Relaxed crystal structures

Fe3AlSi2 (P-3m1), relaxed in r2SCAN:
{"group": "P-3m1", "cell": {"a": 3.895, "c": 4.788}, "sites": [["Al", "1a", 0, 0, 0], ["Si", "2d", "1/3", "2/3", 0.3238], ["Fe", "1b", 0, 0, 0.5], ["Fe", "2d", "1/3", "2/3", 0.8215]]}

MnFe3Al4 (P4/mmm), relaxed in PBEsol:
{"group": "P4/mmm", "cell": {"a": 2.838, "c": 11.693}, "sites": [["Mn", "1a", 0, 0, 0], ["Fe", "1b", 0, 0, 0.5], ["Fe", "2g", 0, 0, 0.2568], ["Al", "2h", 0.5, 0.5, 0.1371], ["Al", "2h", 0.5, 0.5, 0.3776]]}
